Relaxed structures: amorphous SiO2/HfO2 with an oxide layer of 75% Mg and 25% Al

Each slab has the added oxide between SiO2 below and HfO2 above. Learned potentials melted, quenched and relaxed it. DFT then relaxed only its middle, for up to 12 steps.

A slab (Al2Hf24Mg6O105Si24), relaxed in r2SCAN:
161
Lattice="10.5 0 0 0 10.5 0 0 0 28" pbc="T T F"
O 8.34 2.939 5.078
O 9.342 5.638 5.317
O 2.795 9.296 5.508
O 0.24 7.899 5.641
O 4.373 0.968 5.666
O 0.444 3.66 5.676
Si 9.357 4.074 5.764
O 2.63 5.498 5.782
O 7.881 7.636 6.038
O 5.598 9.187 6.088
O 5.832 3.13 6.206
Si 9.432 7.019 6.185
Si 4.148 9.952 6.213
O 2.979 3.093 6.283
Si 1.805 4.212 6.408
O 5.072 6.774 6.375
Si 1.552 8.604 6.381
Si 4.413 2.364 6.514
Si 7.42 2.819 6.486
Si 6.339 7.835 6.652
Si 3.541 6.37 6.83
O 8.438 3.956 7.162
O 2.469 7.542 7.245
O 0.802 9.751 7.244
O 7.462 1.465 7.419
O 9.897 6.681 7.725
O 3.784 10.035 7.806
O 1.189 4.68 7.864
O 4.423 2.023 8.102
O 3.766 5.393 8.105
O 6.7 7.83 8.23
Si 0.62 0.262 8.484
O 9.77 1.144 8.47
O 1.883 1.278 8.484
Si 3.447 0.871 8.667
Si 0.252 5.694 8.726
Si 8.202 1.289 8.874
O 9.689 4.833 9.623
Si 4.272 5.397 9.632
O 7.131 0.329 9.655
O 4.957 6.84 9.73
O 8.255 2.611 9.815
O 0.998 6.634 9.779
Si 6.302 7.688 9.773
O 0.726 9.906 9.853
O 4.287 0.58 10.094
O 5.279 4.299 10.21
O 7.713 7.214 10.405
Si 8.724 3.946 10.549
Si 5.784 0.086 10.585
O 3.001 5.255 10.597
O 5.735 8.953 10.652
Si 1.862 6.244 11.088
O 7.491 4.619 11.27
Si 0.096 9.92 11.348
O 9.736 0.744 11.543
O 9.743 8.559 11.491
Si 5.914 4.71 11.71
O 2.386 7.616 11.706
Si 8.51 7.556 11.771
O 9.741 3.651 11.924
O 6.063 0.506 12.13
O 1.101 5.415 12.228
O 5.546 6.162 12.238
O 9.158 6.248 12.472
O 1.285 9.893 12.499
Al 9.525 1.964 12.749
O 7.432 8.242 12.726
O 5.456 3.62 12.802
Si 10.162 5.044 12.807
Mg 5.338 7.987 12.759
O 7.858 2.296 13.041
Si 2.173 8.55 13.009
Si 6.895 1.1 13.431
O 3.662 9.024 13.372
O 0.106 1.766 14.052
O 7.851 0.055 14.232
O 1.294 8.033 14.23
Al 7.512 8.857 14.347
O 10.282 4.822 14.392
Mg 1.102 0.164 14.522
O 5.714 1.464 14.516
Mg 4.433 10.403 14.589
Hf 5.281 3.491 14.749
O 5.792 8.732 14.675
O 2.851 0.98 14.967
O 3.583 4.44 15.052
Mg 0.283 6.717 15.246
Mg 0.503 3.167 15.261
O 8.619 7.92 15.277
O 6.931 4.35 15.428
Mg 4.733 8.056 16.112
O 1.086 10.339 16.507
O 1.59 5.999 16.604
O 9.613 2.861 16.724
O 4.48 2.733 16.82
O 1.753 2.944 16.79
O 4.138 9.899 16.762
Hf 2.719 1.062 16.923
Hf 8.293 4.574 16.87
Hf 3.062 4.728 16.921
O 4.423 6.322 16.91
O 9.621 6.253 16.871
O 8.96 9.882 17.143
Hf 8.257 7.862 17.223
Hf 8.295 1.277 17.298
O 6.303 8.364 17.57
O 7.22 6.037 17.747
O 7.237 3.103 17.766
O 6.524 0.776 18.107
Hf 0.278 9.833 18.293
Hf 0.529 6.32 18.421
O 1.288 8.156 18.353
Hf 5.457 2.647 18.508
Hf 0.481 2.96 18.549
Hf 5.157 9.825 18.479
O 1.352 1.094 18.623
Hf 5.45 6.439 18.568
O 1.64 4.606 18.7
O 9.515 4.521 18.838
O 4.552 4.559 18.826
O 4.068 1.087 18.87
O 9.346 1.256 18.896
O 9.345 8.008 18.9
O 4.283 8.058 19.007
O 2.347 2.834 20.526
O 7.598 2.834 20.516
O 2.348 6.333 20.528
O 7.599 6.334 20.516
O 2.347 9.836 20.527
O 7.598 9.835 20.517
O 4.873 2.83 20.722
O 10.126 2.831 20.717
O 4.873 6.329 20.72
O 10.126 6.331 20.715
O 4.873 9.83 20.722
O 10.124 9.829 20.718
Hf 3.76 1.08 21.014
Hf 9.012 1.08 21.002
Hf 3.76 4.579 21.013
Hf 9.012 4.58 21.001
Hf 3.761 8.079 21.012
Hf 9.012 8.08 21.001
Hf 1.095 2.829 22.109
Hf 6.349 2.829 22.103
Hf 1.094 6.329 22.109
Hf 6.349 6.329 22.103
Hf 1.095 9.829 22.11
Hf 6.349 9.829 22.104
O 2.389 1.083 22.486
O 5.202 1.079 22.535
O 7.642 1.082 22.474
O 10.448 1.08 22.529
O 2.389 4.58 22.485
O 5.202 4.58 22.534
O 7.642 4.582 22.472
O 10.448 4.581 22.531
O 2.39 8.082 22.483
O 5.202 8.079 22.534
O 7.641 8.081 22.471
O 10.447 8.079 22.531

A slab (Al2Hf24Mg6O105Si24), relaxed in r2SCAN:
161
Lattice="10.5 0 0 0 10.5 0 0 0 28" pbc="T T F"
O 6.88 1.986 5.363
O 9.453 3.037 5.352
O 0.9 5.006 5.456
O 8.8 5.603 5.577
O 7.811 8.13 5.598
O 8.746 0.333 5.736
O 3.539 5.602 5.754
Si 8.409 1.913 5.939
O 6.226 5.941 5.856
O 4.389 0.881 6.015
Si 9.922 4.499 5.972
O 1.839 7.519 5.967
O 4.967 3.49 6.061
Si 2.026 5.938 6.22
Si 7.684 6.596 6.199
Si 5.539 1.998 6.286
O 10.185 8.838 6.285
Si 8.664 9.329 6.346
O 2.057 10.131 6.267
Si 4.941 5.082 6.372
Si 1.22 8.806 6.709
Si 3.386 0.126 7.057
O 8.416 2.32 7.51
O 10.035 4.465 7.601
O 3.985 9.291 7.742
O 5.978 1.661 7.831
O 1.813 5.718 7.821
O 7.998 6.759 7.814
O 8.048 9.364 7.866
O 4.933 5.23 7.976
O 3.024 1.074 8.3
O 1.264 8.725 8.331
O 1.68 3.224 8.398
Si 0.859 4.606 8.515
O 5.887 7.891 8.525
Si 7.259 2.281 8.625
Si 7.469 8.053 8.666
O 6.891 3.809 8.983
Si 4.512 8.521 9.044
O 0.766 0.692 9.145
Si 1.906 1.843 9.191
Si 5.522 4.634 9.378
Si 0.83 9.634 9.61
O 5.007 9.852 9.844
O 7.805 1.516 9.922
O 0.386 5.179 9.919
O 3.538 7.647 9.969
O 4.555 3.473 10.107
O 7.916 8.124 10.226
O 9.962 9.514 10.39
Mg 8.15 10.2 10.387
O 5.83 5.74 10.453
O 1.868 2.278 10.794
O 1.811 9.291 10.973
O 8.645 4.451 11.333
Si 10.058 5.179 11.298
Si 3.047 8.256 11.399
Si 5.132 10.294 11.373
Mg 8.243 2.559 11.532
O 4.511 1.268 11.561
Si 4.933 2.837 11.567
O 9.788 6.747 11.708
O 6.685 10.213 11.731
Si 8.503 7.764 11.783
Mg 6.889 5.145 11.897
O 6.441 3.183 11.995
O 10.09 1.631 12.082
Si 0.879 2.627 12.068
O 4.192 9.157 12.112
O 0.528 4.224 12.211
Mg 0.114 9.987 12.343
O 2.599 7.041 12.392
O 7.25 7.05 12.508
O 8.844 9.117 12.614
O 4.027 3.522 12.756
O 1.732 2.451 13.462
Mg 7.293 10.087 13.549
Si 3.227 6.464 13.793
O 4.794 6.616 13.799
O 6.013 0.965 14.024
Si 2.996 3.345 13.95
Al 6.432 7.142 14.098
O 0.587 9.871 14.31
O 2.728 4.925 14.41
O 3.484 9.646 14.638
O 7.207 5.687 14.703
O 6.867 8.691 14.857
O 2.434 7.209 14.995
Hf 4.632 0.617 15.206
O 8.723 1.577 15.15
Al 9.949 0.303 15.268
O 3.458 2.427 15.265
Hf 2.057 9.162 15.862
O 8.972 9.857 16.406
O 0.718 0.527 16.548
O 6.087 3.651 16.5
O 0.571 7.454 16.545
Hf 7.507 2.126 16.649
Hf 7.165 5.496 16.576
Hf 1.968 5.969 16.632
O 5.831 7.17 16.596
O 6.17 0.423 16.669
O 1.212 3.841 16.713
Hf 7.206 8.851 16.918
O 3.255 0.152 16.955
Hf 2.168 1.956 17.015
O 8.641 4.146 17.003
O 8.328 7.056 17.177
O 2.966 7.793 17.368
O 3.618 5.319 17.666
O 8.919 1.902 18.049
Hf 10.214 3.709 18.116
Hf 9.886 0.119 18.225
O 3.606 2.335 18.241
Hf 4.969 3.756 18.214
Hf 4.662 7.187 18.168
Hf 9.979 7.538 18.199
Mg 4.886 0.473 18.315
O 0.55 5.644 18.505
O 5.779 8.974 18.509
O 0.878 2.041 18.647
O 6.079 5.526 18.633
O 8.587 9.119 18.646
O 6.214 2.161 18.658
O 0.747 9.128 18.651
O 4.882 0.329 20.299
O 10.131 0.327 20.296
O 4.88 3.827 20.3
O 10.13 3.822 20.291
O 4.88 7.327 20.299
O 10.128 7.325 20.291
O 2.161 0.326 20.49
O 7.411 0.331 20.494
O 2.161 3.828 20.487
O 7.409 3.829 20.493
O 2.16 7.326 20.491
O 7.41 7.33 20.499
Hf 1.046 2.076 20.772
Hf 6.295 2.079 20.782
Hf 1.048 5.575 20.773
Hf 6.298 5.579 20.784
Hf 1.048 9.076 20.775
Hf 6.298 9.08 20.781
Hf 3.633 0.326 21.882
Hf 8.885 0.329 21.882
Hf 3.631 3.826 21.882
Hf 8.886 3.826 21.88
Hf 3.634 7.325 21.883
Hf 8.888 7.327 21.883
O 10.184 5.574 22.248
O 2.488 2.079 22.298
O 4.931 2.076 22.259
O 7.74 2.08 22.307
O 10.183 2.077 22.252
O 2.489 5.576 22.304
O 4.932 5.578 22.258
O 7.742 5.577 22.309
O 2.489 9.077 22.305
O 4.932 9.076 22.255
O 7.742 9.083 22.309
O 10.184 9.072 22.251

A slab (Al2Hf24Mg6O105Si24), relaxed in r2SCAN:
161
Lattice="10.5 0 0 0 10.5 0 0 0 29" pbc="T T F"
O 8.882 0.385 5.305
O 0.942 1.291 5.398
O 3.593 0.827 5.532
O 0.524 9.231 5.527
O 6.196 0.616 5.617
O 0.556 6.672 5.759
Si 10.387 0.167 5.885
O 2.601 3.229 6.04
Si 2.325 1.642 6.141
O 7.774 2.646 6.098
Si 7.65 1.052 6.151
O 9.667 4.363 6.256
O 2.803 8.039 6.264
O 5.389 7.23 6.447
Si 1.197 8.036 6.38
Si 4.857 0.524 6.516
O 7.023 5.058 6.521
Si 0.125 5.529 6.826
Si 8.195 3.984 6.877
O 4.294 5.002 6.852
Si 5.708 5.776 7.109
Si 4.173 8.086 7.124
O 4.696 9.592 7.217
Si 2.924 4.26 7.255
O 10.269 0.291 7.495
O 1.544 5.079 7.486
O 7.701 0.554 7.703
O 2.305 1.253 7.744
O 4.858 1.587 7.773
O 9.619 6.216 7.919
O 0.794 8.129 7.977
O 8.791 8.791 8.399
Si 8.999 10.402 8.405
O 8.339 3.732 8.474
O 3.883 7.493 8.618
Si 3.509 1.893 8.651
O 3.242 3.494 8.66
O 5.988 5.991 8.696
Si 9.894 7.629 8.656
Si 4.805 6.626 9.668
O 9.275 0.29 9.948
Si 8.85 3.612 10.021
O 3.669 1.38 10.15
O 10.205 2.661 10.108
O 9.996 7.549 10.239
O 6.113 10.424 10.534
O 9.327 5.061 10.552
O 4.076 5.641 10.64
O 5.598 7.75 10.627
O 1.352 0.461 10.723
Si 10.373 1.17 10.752
O 7.684 3.068 11.014
Si 5.334 9.267 11.23
Si 2.876 0.539 11.276
Si 9.893 6.357 11.301
Mg 6.542 1.529 11.365
O 3.724 9.633 11.478
O 0.883 6.263 11.9
O 9.984 1.222 12.314
O 5.196 2.706 12.327
Mg 4.307 4.794 12.334
Mg 6.837 6.964 12.318
O 8.838 6.811 12.455
O 2.901 1.375 12.685
O 6.109 8.908 12.658
O 1.474 3.873 12.779
O 6.182 5.232 12.751
Hf 7.185 3.594 13.194
Si 1.429 5.436 13.175
O 9.085 3.952 13.336
O 7.309 1.525 13.395
Si 4.125 2.192 13.452
Hf 0.05 2.768 13.638
O 2.922 5.969 13.601
Mg 8.848 0.132 13.682
O 3.722 3.593 14.146
Si 6.245 8.815 14.315
O 9.816 8.981 14.315
O 0.365 5.718 14.377
O 7.147 7.473 14.367
Mg 3.17 7.729 14.407
Hf 9.151 7.003 14.529
O 4.696 1.166 14.554
O 9.963 1.21 14.835
O 4.727 8.832 14.806
O 1.943 9.153 14.837
O 7.189 9.985 14.877
O 6.948 3.359 15.296
Hf 6.665 1.349 15.528
Si 0.477 8.923 15.515
Mg 3.592 10.29 15.548
O 0.542 3.313 15.57
Hf 3.646 4.857 15.789
O 8.54 5.554 15.808
O 5.434 5.465 15.855
O 10.481 7.461 16.098
O 3.323 6.924 16.172
Al 6.967 4.868 16.41
Hf 10.4 4.95 16.596
Hf 10.374 1.645 16.718
O 0.414 9.987 16.752
O 5.347 0.727 16.949
O 8.207 1.087 16.93
O 4.08 3.36 16.978
O 1.791 5.266 17.153
O 1.777 1.637 17.435
Si 3.808 7.74 17.438
O 3.16 9.299 17.364
O 5.363 8.155 17.613
O 9.575 3.286 17.676
O 7.228 4.887 18.114
Hf 3.171 2.576 18.445
Hf 5.094 9.947 18.369
Hf 1.44 9.902 18.633
O 10.097 5.422 18.684
O 10.31 0.611 18.924
Hf 8.357 0.834 18.919
O 3.325 7.186 18.882
O 0.936 8.081 18.941
Al 8.578 4.217 18.961
Hf 1.463 6.098 19.038
O 3.388 0.586 19.108
O 6.939 9.944 19.21
O 2.706 4.292 19.345
O 7.608 2.578 19.459
O 4.804 2.534 20.251
O 4.792 9.437 20.426
O 4.825 5.973 20.532
O 8.279 4.498 20.818
O 8.191 0.668 21.003
O 2.286 6.114 21.025
O 8.081 7.733 20.98
O 2.353 9.549 20.988
Hf 3.811 0.762 21.142
O 2.466 2.408 21.097
Hf 3.814 4.254 21.068
Hf 3.828 7.694 21.052
Hf 6.718 2.503 21.309
Hf 6.718 6.007 21.308
Hf 6.718 9.504 21.312
O 5.828 0.754 21.934
O 5.83 4.255 21.927
O 5.827 7.754 21.936
O 10.303 2.494 21.965
O 10.302 6 21.968
O 10.302 9.498 21.977
Hf 9.24 0.752 22.681
Hf 9.242 4.253 22.669
Hf 9.24 7.753 22.677
O 2.88 0.75 22.855
Hf 1.554 2.499 22.902
O 2.882 4.254 22.853
Hf 1.555 6.001 22.904
O 2.884 7.753 22.865
Hf 1.555 9.498 22.907
O 8.026 2.502 23.028
O 8.024 5.997 23.024
O 8.023 9.498 23.034
O 0.515 4.248 23.741
O 0.513 7.747 23.749
O 0.514 0.753 23.75

A slab (Al2Hf24Mg6O105Si24), relaxed in r2SCAN:
161
Lattice="10.5 0 0 0 10.5 0 0 0 28" pbc="T T F"
O 8.595 2.858 5.154
O 0.786 3.398 5.33
O 10.207 0.818 5.418
O 5.875 2.416 5.475
O 2.65 5.409 5.492
O 3.262 2.797 5.629
O 3.583 8.041 5.702
O 1.741 9.798 5.694
Si 10.053 2.413 5.756
O 4.184 0.282 5.914
Si 2.167 3.931 6.034
Si 7.246 3.088 6.055
O 9.866 8.601 6.112
Si 4.482 1.883 6.159
Si 0.245 10.005 6.228
O 7.181 4.684 6.338
O 5.073 6.066 6.266
Si 3.532 6.531 6.306
O 7.477 7.368 6.304
Si 3.209 9.513 6.29
Si 6.567 6.095 6.841
Si 8.673 8.107 7.136
O 10.048 2.59 7.366
O 7.49 2.323 7.464
O 4.572 2.184 7.749
O 2.063 4.099 7.668
O 2.935 6.519 7.827
O 0.291 10.341 7.819
O 3.147 9.309 7.892
O 8.343 9.506 7.931
Si 8.811 2.454 8.386
O 8.938 7.068 8.405
O 6.499 6.269 8.462
Si 2.335 5.307 8.739
Si 9.527 10.202 8.828
Si 4.854 1.52 9.2
O 9.021 1.151 9.316
O 8.822 3.78 9.316
O 6.008 0.372 9.409
Si 7.635 6.921 9.405
Si 3.213 9.643 9.479
O 3.446 0.763 9.577
O 1.092 5.81 9.629
O 3.402 4.696 9.8
O 7.061 8.33 9.919
O 5.187 2.801 10.147
O 4.511 8.885 10.112
O 9.821 9.307 10.112
O 1.893 9.191 10.297
Si 6.014 9.487 10.318
O 7.991 5.951 10.617
Si 8.553 4.423 10.791
Si 4.14 3.789 10.894
Si 0.518 8.989 11.146
Si 0.722 5.882 11.21
O 10.03 4.774 11.53
O 0.356 7.422 11.581
O 3.244 2.68 11.691
O 7.64 3.507 11.653
O 6.402 9.832 11.844
O 3.428 0.002 12.088
O 4.672 4.755 12.086
O 1.789 5.296 12.261
Si 2.618 1.43 12.439
O 0.294 9.956 12.421
O 1.058 1.908 12.565
Mg 7.541 2.958 13.41
Al 7.053 10.176 13.378
O 8.251 0.969 13.534
Hf 0.877 4.046 13.586
Si 3.964 10.178 13.615
Si 4.478 4.618 13.693
Hf 10.264 0.827 13.831
O 9.349 3.525 13.994
O 3.057 1.014 14.062
O 3.535 8.694 14.124
O 3.091 3.893 14.15
O 5.451 10.459 14.217
O 5.828 3.892 14.261
O 4.538 6.161 14.456
O 7.515 9.085 14.729
O 0.341 5.488 14.867
O 0.926 2.42 15.02
O 10.455 9.724 15.007
O 8.143 6.177 15.145
Mg 9.102 7.916 15.082
Si 3.828 7.463 15.163
Al 9.1 4.714 15.275
Mg 3.029 2.357 15.431
Mg 6.393 5.323 15.662
O 2.564 7.18 16.135
O 4.871 8.046 16.328
Hf 6.338 9.617 16.251
O 7.61 3.87 16.352
O 4.493 1.327 16.57
O 2.097 4.184 16.735
O 10.328 7.764 16.737
O 1.921 0.855 16.773
O 9.854 1.018 16.766
O 10.004 4.317 16.824
O 7.104 0.853 16.873
O 4.925 4.343 16.864
Hf 0.882 5.963 16.922
Hf 0.53 9.778 16.953
Hf 0.763 2.585 17.137
Hf 6.046 2.656 17.145
O 7.463 8.752 17.559
O 2.211 9.365 18.147
Hf 3.397 0.795 18.22
O 7.583 6.106 18.202
Hf 3.436 7.788 18.183
Hf 8.604 0.987 18.307
Hf 3.47 4.345 18.256
Hf 8.555 4.449 18.299
Mg 9.05 7.664 18.326
O 2.295 6.113 18.418
O 2.293 2.541 18.545
O 7.423 2.687 18.639
Mg 6.355 7.497 18.558
O 10.149 5.949 18.71
O 4.8 9.48 18.651
O 9.859 9.712 18.656
O 4.773 2.55 18.775
O 9.962 2.551 18.76
O 4.813 6.306 18.76
O 3.56 0.829 20.389
O 8.811 0.835 20.383
O 3.557 4.332 20.386
O 8.805 4.334 20.384
O 3.559 7.832 20.389
O 8.808 7.826 20.386
O 0.836 0.827 20.585
O 6.088 0.829 20.575
O 0.834 4.329 20.589
O 6.084 4.329 20.577
O 0.836 7.822 20.587
O 6.086 7.829 20.577
Hf 4.97 2.578 20.867
Hf 10.222 2.578 20.87
Hf 4.97 6.079 20.866
Hf 10.22 6.076 20.876
Hf 4.97 9.579 20.871
Hf 10.223 9.576 20.87
Hf 2.307 0.826 21.974
Hf 7.557 0.829 21.966
Hf 2.308 4.326 21.975
Hf 7.554 4.328 21.968
Hf 2.308 7.825 21.976
Hf 7.555 7.827 21.968
O 3.6 2.578 22.34
O 8.848 2.581 22.339
O 3.603 6.079 22.343
O 8.849 6.077 22.348
O 3.601 9.581 22.346
O 8.849 9.581 22.337
O 1.159 2.577 22.401
O 6.407 2.578 22.393
O 1.161 6.076 22.407
O 6.408 6.079 22.392
O 1.159 9.575 22.399
O 6.409 9.579 22.394

A slab (Al2Hf24Mg6O105Si24), relaxed in r2SCAN:
161
Lattice="10.5 0 0 0 10.5 0 0 0 28" pbc="T T F"
O 8.186 3.61 5.24
O 2.804 2.815 5.259
O 5.684 2.677 5.406
O 4.209 0.537 5.47
O 9.304 6.249 5.497
O 7.726 0.898 5.624
O 0.268 4.088 5.58
O 0.856 7.983 5.681
Si 4.201 2.12 5.832
Si 7.235 2.443 5.915
Si 9.264 4.665 5.913
O 8.827 8.846 5.923
O 6.186 9.282 5.902
O 3.549 8.567 5.99
Si 1.425 3.113 6.151
Si 9.853 7.605 6.233
Si 4.667 9.713 6.291
Si 7.643 9.903 6.316
O 0.707 1.694 6.544
Si 2.077 8.446 6.665
O 1.689 9.894 7.27
O 4.124 2.274 7.438
O 7.365 2.613 7.537
O 1.978 3.761 7.536
O 8.797 4.752 7.468
Si 0.971 0.713 7.827
O 2.145 7.383 7.898
O 10.065 7.369 7.859
O 4.688 10.034 7.879
O 7.71 10.076 7.926
Si 2.926 2.761 8.405
Si 7.881 3.848 8.455
O 10.11 0.345 8.59
O 1.993 1.491 8.835
Si 0.854 7.152 8.862
O 6.638 4.586 9.204
Si 8.677 10.351 9.191
Si 4.681 9.855 9.492
O 3.396 3.64 9.636
O 8.912 3.455 9.658
O 0.933 5.855 9.799
O 0.882 8.416 9.849
O 5.811 8.701 9.904
O 3.99 6.298 10.025
O 8.921 9.097 10.197
O 4.517 0.715 10.287
O 8.018 0.87 10.273
O 3.552 8.878 10.314
Si 3.605 4.849 10.659
Si 6.342 5.027 10.741
Si 4.766 7.631 10.693
Si 10.216 8.494 10.937
O 6.3 6.622 10.996
Si 9.029 3.748 11.239
O 5.013 4.379 11.409
Si 0.739 5.794 11.446
O 9.755 6.98 11.352
O 7.698 4.66 11.634
O 2.325 4.942 11.653
Mg 3.473 10.43 11.718
O 10.326 4.497 11.77
Si 8.137 1.104 11.877
O 9.105 2.387 12.072
O 0.453 9.274 12.141
Mg 7.856 6.713 12.295
O 4.336 7.67 12.319
O 6.69 1.547 12.423
O 8.812 0.008 12.863
O 1.089 6.512 12.907
O 4.697 0.074 13.266
O 2.079 0.312 13.564
Si 5.898 1.032 13.722
Mg 2.107 4.946 13.715
Si 4.758 6.998 13.731
O 6.38 6.975 13.765
Hf 10.495 10.129 13.814
O 4.005 5.58 14.035
O 8.809 6.598 13.993
O 2.556 3.009 14.192
Al 0.002 6.729 14.269
O 6.927 0.196 14.685
Si 2.069 1.576 14.717
O 5.393 2.183 14.722
Mg 4.383 3.767 14.656
Mg 3.621 9.887 14.67
O 4.295 8.088 14.927
O 0.103 8.427 14.93
O 0.476 1.28 15.087
O 0.712 5.404 15.207
Al 7.521 6.729 15.192
O 3.009 0.891 15.917
O 6.474 5.464 15.862
O 7.019 8.293 16.168
Hf 7.25 10.332 16.493
O 9.239 10.289 16.536
O 8.973 6.534 16.631
Mg 4.907 1.63 16.673
O 1.324 3.06 16.83
O 9.328 3.131 16.83
O 4.174 3.468 16.761
O 3.833 6.392 16.896
Hf 5.053 8.053 16.868
O 5.035 10.06 16.932
Hf 0.122 4.779 17.02
Hf 10.208 8.436 17.057
Hf 0.135 1.368 17.241
O 6.838 1.628 17.394
Hf 5.337 5.014 17.37
O 1.165 9.806 17.432
O 0.999 6.998 17.477
O 6.082 6.942 18.185
Hf 2.731 3.135 18.334
Hf 8.065 2.921 18.356
Hf 8.012 6.439 18.45
Hf 2.91 10.357 18.357
O 6.859 4.534 18.525
O 1.516 4.787 18.534
Hf 2.621 6.489 18.465
O 3.661 8.406 18.626
O 1.607 1.411 18.665
O 4.106 1.459 18.721
O 9.342 4.877 18.81
O 9.166 8.157 18.762
O 9.396 1.462 18.853
O 3.976 4.849 18.961
O 2.848 3.093 20.513
O 8.099 3.101 20.516
O 2.853 6.599 20.512
O 8.101 6.597 20.517
O 2.851 10.104 20.516
O 8.102 10.098 20.517
O 0.127 3.098 20.712
O 5.377 3.096 20.71
O 0.129 6.597 20.706
O 5.379 6.599 20.713
O 0.129 10.097 20.714
O 5.381 10.098 20.707
Hf 4.262 1.346 21
Hf 9.514 1.347 21
Hf 4.266 4.847 20.996
Hf 9.513 4.848 21.001
Hf 4.267 8.349 20.998
Hf 9.515 8.347 21.001
Hf 1.6 3.096 22.099
Hf 6.848 3.096 22.1
Hf 1.601 6.596 22.095
Hf 6.851 6.597 22.103
Hf 1.601 10.097 22.102
Hf 6.85 10.097 22.1
O 0.452 1.348 22.528
O 2.893 1.349 22.476
O 5.701 1.347 22.526
O 8.142 1.35 22.471
O 0.454 4.85 22.525
O 2.895 4.846 22.466
O 5.703 4.847 22.525
O 8.144 4.849 22.476
O 0.454 8.345 22.526
O 2.895 8.349 22.468
O 8.145 8.347 22.474
O 5.704 8.351 22.528

A slab (Al2Hf24Mg6O105Si24), relaxed in r2SCAN:
161
Lattice="10.5 0 0 0 10.5 0 0 0 28" pbc="T T F"
O 7.322 1.73 5.26
O 6.641 9.567 5.34
O 9.236 10.458 5.368
O 7.495 7.1 5.526
O 0.609 8.67 5.485
O 7.77 4.581 5.577
O 1.306 0.767 5.728
Si 7.697 0.242 5.812
O 10.034 6.24 5.791
O 4.83 7.526 5.927
O 2.22 6.694 5.985
Si 0.179 10.134 6.023
Si 6.352 8.117 6.071
O 3.028 2.708 6.198
Si 7.357 3.101 6.166
Si 8.454 5.959 6.168
O 4.219 4.967 6.288
Si 0.727 7.261 6.285
Si 3.73 6.478 6.552
O 5.844 3.1 6.784
Si 1.938 1.7 6.9
Si 4.263 3.494 6.955
O 8.655 2.882 7.095
O 7.672 0.173 7.446
O 0.671 2.4 7.701
O 6.643 8.289 7.654
O 0.143 10.117 7.653
O 8.443 6.073 7.801
O 0.541 7.594 7.886
O 2.887 0.908 7.987
O 3.634 6.554 8.149
Si 9.725 2.888 8.282
O 3.903 3.24 8.547
Si 7.491 9.409 8.455
Si 0.024 8.908 8.734
O 10.012 4.357 8.917
O 8.912 8.746 8.868
Si 3.575 1.758 9.162
Si 8.767 5.346 9.224
O 5.007 1.052 9.374
O 9.13 2.007 9.511
Si 3.744 7.322 9.595
O 3.249 8.827 9.711
O 7.737 4.253 9.936
O 6.927 9.896 9.856
O 0.51 9.366 10.229
O 5.269 7.088 10.316
Si 6.108 0.62 10.425
O 9.116 6.4 10.385
O 2.655 1.584 10.465
Si 8.21 2.816 10.589
O 6.88 1.965 10.893
O 3.073 6.442 10.884
Mg 2.549 10.049 11.074
Si 4.475 6.695 11.718
O 5.506 0.119 11.822
Si 10.457 9.115 11.781
Si 9.605 6.416 11.935
O 9.047 2.841 11.961
O 0.265 7.538 12.043
Mg 2.05 2.202 12.181
O 8.896 9.322 12.216
O 10.281 5.05 12.394
O 5.016 5.46 12.615
O 4.445 8.007 12.663
O 0.871 10.008 12.713
O 3.085 0.579 12.813
Mg 4.877 1.694 12.944
O 3.559 3.225 12.905
O 8.392 6.887 12.935
Al 5.484 9.296 12.988
Si 9.842 3.668 13.126
O 0.744 2.927 13.502
Si 8.413 8.415 13.522
Si 4.551 4.3 13.633
O 5.854 3.299 13.916
O 6.939 8.96 13.898
O 4.959 10.472 14.237
O 8.805 3.984 14.305
Si 3.304 0.105 14.364
Mg 2.254 3.257 14.786
O 9.358 8.599 14.827
Mg 0.617 9.524 14.757
Al 7.354 3.181 14.886
O 3.694 4.759 14.926
O 2.607 9.289 14.948
O 3.094 1.48 15.2
O 7.755 1.511 15.195
Mg 6.567 10.418 15.374
O 7.251 3.819 16.516
O 10.407 10.386 16.605
O 2.178 3.351 16.738
O 7.623 6.748 16.769
O 2.37 6.812 16.777
O 5.11 10.184 16.791
O 9.867 3.232 16.907
O 10.13 6.65 16.871
O 4.858 6.811 16.857
O 7.787 10.062 16.851
Hf 8.921 1.36 16.975
O 4.73 3.267 16.966
Hf 3.58 5.112 17.072
Hf 8.847 8.334 17.092
Hf 8.772 5.057 17.208
Hf 3.526 8.503 17.167
O 2.603 10.319 17.232
Hf 3.479 1.637 17.296
O 7.349 1.607 18.254
Hf 6.182 3.328 18.331
Hf 0.866 3.32 18.357
Hf 1.014 6.74 18.357
Hf 6.214 6.768 18.356
Hf 6.285 10.224 18.404
Hf 1 10.291 18.42
O 2.111 5.013 18.572
O 7.381 8.445 18.619
O 2.041 1.676 18.701
O 7.399 5.021 18.691
O 2.099 8.454 18.652
O 10.073 8.574 18.724
O 10.033 1.405 18.783
O 4.866 1.467 18.835
O 10.065 5.002 18.837
O 4.83 5.059 18.779
O 4.822 8.54 18.809
O 0.706 3.262 20.494
O 5.954 3.267 20.487
O 0.707 6.768 20.493
O 5.955 6.763 20.485
O 0.707 10.264 20.498
O 5.956 10.264 20.487
O 3.425 3.265 20.679
O 8.68 3.266 20.687
O 3.429 6.765 20.687
O 8.678 6.768 20.682
O 3.428 10.268 20.68
O 8.681 10.265 20.687
Hf 4.545 1.517 20.966
Hf 9.796 1.516 20.979
Hf 4.542 5.014 20.969
Hf 9.792 5.018 20.972
Hf 4.545 8.517 20.967
Hf 9.797 8.515 20.978
Hf 1.958 3.264 22.077
Hf 7.206 3.265 22.073
Hf 1.958 6.765 22.078
Hf 7.206 6.765 22.072
Hf 1.963 10.264 22.078
Hf 7.209 10.264 22.073
O 5.912 1.518 22.44
O 0.661 5.019 22.445
O 5.908 5.016 22.444
O 5.913 8.516 22.441
O 0.664 1.516 22.455
O 3.108 1.515 22.496
O 8.353 1.515 22.5
O 3.103 5.011 22.497
O 8.351 5.018 22.497
O 0.667 8.514 22.453
O 3.109 8.518 22.496
O 8.355 8.513 22.5
